Relaxed structures from a DFT study of the reaction SiH2Cl2(g) → SiH2Cl* + Cl* (dissociative adsorption) at two neighbouring atoms of a step's edge (bare Si and bare Si) on otherwise H-covered 4H-SiC(000-1) with bilayer steps

They can include metastable forms and reference structures, such as a clean host or a free molecule. Learned potentials proposed many of the starting structures, and made any amorphous part.

A slab (C80Cl2H72Si81), relaxed in r2SCAN+rVV10 with the first 96 atoms held:
235
Lattice="12.2996 0 0 0 21.3035 0 0 0 25" pbc="T T F"
H 0 0 6
H 3.075 0 6
H 6.15 0 6
H 9.225 0 6
H 1.537 2.663 6
H 4.612 2.663 6
H 7.687 2.663 6
H 10.762 2.663 6
H 0 5.326 6
H 3.075 5.326 6
H 6.15 5.326 6
H 9.225 5.326 6
H 1.537 7.989 6
H 4.612 7.989 6
H 7.687 7.989 6
H 10.762 7.989 6
H 0 10.652 6
H 3.075 10.652 6
H 6.15 10.652 6
H 9.225 10.652 6
H 1.537 13.315 6
H 4.612 13.315 6
H 7.687 13.315 6
H 10.762 13.315 6
H 0 15.978 6
H 3.075 15.978 6
H 6.15 15.978 6
H 9.225 15.978 6
H 1.537 18.641 6
H 4.612 18.641 6
H 7.687 18.641 6
H 10.762 18.641 6
Si 0 0 7.49
Si 3.075 0 7.49
Si 6.15 0 7.49
Si 9.225 0 7.49
Si 1.537 2.663 7.49
Si 4.612 2.663 7.49
Si 7.687 2.663 7.49
Si 10.762 2.663 7.49
Si 0 5.326 7.49
Si 3.075 5.326 7.49
Si 6.15 5.326 7.49
Si 9.225 5.326 7.49
Si 1.537 7.989 7.49
Si 4.612 7.989 7.49
Si 7.687 7.989 7.49
Si 10.762 7.989 7.49
Si 0 10.652 7.49
Si 3.075 10.652 7.49
Si 6.15 10.652 7.49
Si 9.225 10.652 7.49
Si 1.537 13.315 7.49
Si 4.612 13.315 7.49
Si 7.687 13.315 7.49
Si 10.762 13.315 7.49
Si 0 15.978 7.49
Si 3.075 15.978 7.49
Si 6.15 15.978 7.49
Si 9.225 15.978 7.49
Si 1.537 18.641 7.49
Si 4.612 18.641 7.49
Si 7.687 18.641 7.49
Si 10.762 18.641 7.49
C 0 1.775 8.117
C 3.075 1.775 8.117
C 6.15 1.775 8.117
C 9.225 1.775 8.117
C 1.537 4.438 8.117
C 4.612 4.438 8.117
C 7.687 4.438 8.117
C 10.762 4.438 8.117
C 0 7.101 8.117
C 3.075 7.101 8.117
C 6.15 7.101 8.117
C 9.225 7.101 8.117
C 1.537 9.764 8.117
C 4.612 9.764 8.117
C 7.687 9.764 8.117
C 10.762 9.764 8.117
C 0 12.427 8.117
C 3.075 12.427 8.117
C 6.15 12.427 8.117
C 9.225 12.427 8.117
C 1.537 15.09 8.117
C 4.612 15.09 8.117
C 7.687 15.09 8.117
C 10.762 15.09 8.117
C 0 17.753 8.117
C 3.075 17.753 8.117
C 6.15 17.753 8.117
C 9.225 17.753 8.117
C 1.537 20.416 8.117
C 4.612 20.416 8.117
C 7.687 20.416 8.117
C 10.762 20.416 8.117
Si 0 1.779 10.003
Si 3.074 1.78 10.003
Si 6.15 1.779 10.003
Si 9.225 1.778 10.003
Si 1.535 4.439 9.996
Si 4.612 4.436 9.995
Si 7.688 4.436 9.998
Si 10.762 4.441 9.999
Si 3.07 7.092 10
Si 6.149 7.097 9.998
Si 9.228 7.107 9.999
Si 12.297 7.103 9.997
Si 1.533 9.76 10.004
Si 4.615 9.753 10.011
Si 7.689 9.76 10.004
Si 10.764 9.766 9.997
Si 0 12.427 9.997
Si 3.076 12.424 9.997
Si 6.151 12.422 9.998
Si 9.225 12.424 9.998
Si 1.538 15.092 10.008
Si 4.613 15.09 10.008
Si 7.687 15.09 10.008
Si 10.762 15.092 10.008
Si 0 17.748 10.014
Si 3.076 17.748 10.014
Si 6.15 17.748 10.014
Si 9.225 17.748 10.014
Si 1.538 20.423 9.986
Si 4.612 20.423 9.986
Si 7.687 20.423 9.986
Si 10.762 20.423 9.986
C 1.537 0.889 10.591
C 4.612 0.889 10.591
C 7.687 0.889 10.591
C 10.762 0.889 10.591
C 3.074 3.555 10.591
C 6.15 3.554 10.591
C 9.225 3.554 10.592
C 12.298 3.554 10.591
C 1.529 6.212 10.571
C 4.612 6.211 10.567
C 7.69 6.215 10.58
C 10.761 6.216 10.582
C 9.228 8.88 10.626
C 12.298 8.876 10.63
C 1.538 11.536 10.627
C 4.613 11.53 10.63
C 7.687 11.532 10.631
C 10.763 11.538 10.628
C 0.001 14.199 10.627
C 3.076 14.196 10.628
C 6.15 14.194 10.629
C 9.225 14.197 10.628
C 0 19.538 10.567
C 3.075 19.538 10.567
C 6.15 19.538 10.567
C 9.225 19.538 10.567
C 3.072 8.861 10.662
C 6.153 8.859 10.651
C 1.538 16.868 10.663
C 4.613 16.867 10.664
C 7.687 16.868 10.664
C 10.762 16.869 10.663
H 1.537 0.884 11.692
H 4.613 0.884 11.692
H 7.687 0.884 11.692
H 10.762 0.883 11.692
H 0.002 3.559 11.692
H 3.075 3.564 11.692
H 6.148 3.559 11.692
H 9.224 3.558 11.693
H 1.522 6.191 11.667
H 4.595 6.184 11.663
H 7.725 6.185 11.68
H 10.763 6.202 11.682
H 0 19.585 11.661
H 3.075 19.585 11.661
H 6.15 19.585 11.661
H 9.225 19.585 11.661
Si 6.16 8.849 12.544
Si 3.063 8.924 12.537
Si 9.246 8.886 12.504
Si 12.294 8.881 12.511
Si 1.534 11.539 12.515
Si 4.618 11.525 12.518
Si 7.691 11.521 12.521
Si 10.765 11.534 12.519
Si 0.001 14.187 12.515
Si 3.077 14.18 12.517
Si 6.152 14.178 12.518
Si 9.225 14.182 12.517
Si 4.614 16.847 12.565
Si 7.687 16.849 12.565
Si 1.539 16.85 12.564
Si 10.762 16.852 12.564
H 9.302 7.487 13.008
H 12.277 7.486 13.04
C 4.614 9.742 13.13
C 7.702 9.741 13.127
C 1.527 9.764 13.121
C 10.77 9.764 13.118
C 0 12.416 13.115
C 3.078 12.404 13.115
C 6.153 12.4 13.118
C 9.226 12.408 13.116
C 1.54 15.058 13.114
C 4.615 15.054 13.115
C 7.688 15.056 13.115
C 10.762 15.06 13.114
C 0.001 17.608 13.312
C 3.077 17.607 13.312
C 6.15 17.607 13.313
C 9.224 17.608 13.312
H 0.002 18.698 13.301
H 3.08 18.697 13.3
H 6.149 18.697 13.3
H 9.222 18.699 13.301
H 5.495 5.632 13.548
Cl 3.001 7.071 13.548
Si 6.32 6.831 13.827
H 7.715 6.338 13.947
H 4.606 9.75 14.229
H 7.716 9.748 14.227
H 1.526 9.764 14.22
H 10.764 9.755 14.217
H 0.002 12.419 14.215
H 3.076 12.409 14.215
H 6.151 12.405 14.218
H 9.227 12.413 14.217
H 1.539 15.045 14.215
H 4.613 15.042 14.216
H 7.689 15.044 14.216
H 10.763 15.046 14.214
H 0.001 17.307 14.368
H 3.076 17.307 14.369
H 6.15 17.308 14.369
H 9.225 17.308 14.369
Cl 5.866 7.488 15.756
